Relaxed structures from a DFT study of PF2 adsorbed on Co(0001)

They can include metastable forms and reference structures, such as a clean host or a free molecule. Learned potentials proposed many of the starting structures, and made any amorphous part.

A slab (Co64F2P, net moment 102.9 μB), relaxed in rev-vdW-DF2 with the first 32 atoms held:
67
Lattice="9.913 0 0 -4.9565 8.5849 0 0 0 22.5" pbc="T T F"
Co 0 1.431 6
Co 2.478 1.431 6
Co 4.957 1.431 6
Co 7.435 1.431 6
Co -1.239 3.577 6
Co 1.239 3.577 6
Co 3.717 3.577 6
Co 6.196 3.577 6
Co -2.478 5.723 6
Co 0 5.723 6
Co 2.478 5.723 6
Co 4.957 5.723 6
Co -3.717 7.87 6
Co -1.239 7.87 6
Co 1.239 7.87 6
Co 3.717 7.87 6
Co 1.239 0.715 8.001
Co 3.717 0.715 8.001
Co 6.196 0.715 8.001
Co 8.674 0.715 8.001
Co 0 2.862 8.001
Co 2.478 2.862 8.001
Co 4.957 2.862 8.001
Co 7.435 2.862 8.001
Co -1.239 5.008 8.001
Co 1.239 5.008 8.001
Co 3.717 5.008 8.001
Co 6.196 5.008 8.001
Co -2.478 7.154 8.001
Co 0 7.154 8.001
Co 2.478 7.154 8.001
Co 4.957 7.154 8.001
Co 0.004 1.426 10.04
Co 2.486 1.426 10.04
Co 4.963 1.43 10.042
Co 7.439 1.43 10.044
Co -1.231 3.576 10.038
Co 1.246 3.573 10.039
Co 3.722 3.576 10.038
Co 6.202 3.576 10.043
Co -2.471 5.724 10.037
Co 0.007 5.722 10.039
Co 2.485 5.722 10.04
Co 4.962 5.725 10.037
Co -1.233 7.867 10.028
Co 1.246 7.869 10.041
Co 3.724 7.869 10.028
Co -3.711 7.859 10.051
Co 1.243 0.727 11.978
Co 3.726 0.714 11.978
Co 6.199 0.713 11.984
Co 8.672 0.715 11.979
Co 0.004 2.86 11.976
Co 2.482 2.86 11.976
Co 4.957 2.861 11.979
Co 7.441 2.862 11.98
Co -1.229 5.003 11.978
Co 1.243 5.005 11.976
Co 3.716 5.004 11.978
Co 6.2 4.999 11.976
Co -2.424 7.149 12.041
Co 4.909 7.15 12.041
Co 0.004 7.151 11.98
Co 2.481 7.152 11.98
P -3.714 7.164 13.712
F 6.201 6.008 14.828
F -3.712 8.354 14.793

A slab (Co64F2P, net moment 102.9 μB), relaxed in rev-vdW-DF2 with the first 32 atoms held:
67
Lattice="9.913 0 0 -4.9565 8.5849 0 0 0 22.5" pbc="T T F"
Co 0 1.431 6
Co 2.478 1.431 6
Co 4.957 1.431 6
Co 7.435 1.431 6
Co -1.239 3.577 6
Co 1.239 3.577 6
Co 3.717 3.577 6
Co 6.196 3.577 6
Co -2.478 5.723 6
Co 0 5.723 6
Co 2.478 5.723 6
Co 4.957 5.723 6
Co -3.717 7.87 6
Co -1.239 7.87 6
Co 1.239 7.87 6
Co 3.717 7.87 6
Co 1.239 0.715 8.001
Co 3.717 0.715 8.001
Co 6.196 0.715 8.001
Co 8.674 0.715 8.001
Co 0 2.862 8.001
Co 2.478 2.862 8.001
Co 4.957 2.862 8.001
Co 7.435 2.862 8.001
Co -1.239 5.008 8.001
Co 1.239 5.008 8.001
Co 3.717 5.008 8.001
Co 6.196 5.008 8.001
Co -2.478 7.154 8.001
Co 0 7.154 8.001
Co 2.478 7.154 8.001
Co 4.957 7.154 8.001
Co 0.005 1.432 10.037
Co 2.486 1.431 10.037
Co 4.963 1.429 10.039
Co 7.441 1.429 10.04
Co -1.233 3.576 10.028
Co 3.723 3.574 10.028
Co 6.202 3.576 10.04
Co -2.474 5.721 10.044
Co 0.003 5.717 10.04
Co 2.486 5.718 10.04
Co 4.963 5.722 10.043
Co -3.711 7.868 10.043
Co -1.231 7.868 10.038
Co 1.246 7.865 10.038
Co 3.721 7.868 10.038
Co 1.245 3.566 10.052
Co 1.243 0.706 11.976
Co 3.727 0.71 11.978
Co 6.199 0.713 11.976
Co 8.672 0.711 11.978
Co -0.047 2.857 12.041
Co 2.532 2.856 12.042
Co 4.961 2.858 11.98
Co 7.438 2.859 11.98
Co -1.241 5.007 11.979
Co 1.243 5.019 11.978
Co 3.726 5.006 11.978
Co 6.199 5.005 11.984
Co -2.472 7.154 11.98
Co 0.004 7.152 11.976
Co 2.482 7.152 11.976
Co 4.957 7.153 11.979
P 1.242 2.868 13.713
F 1.244 1.705 14.822
F 1.244 4.052 14.801
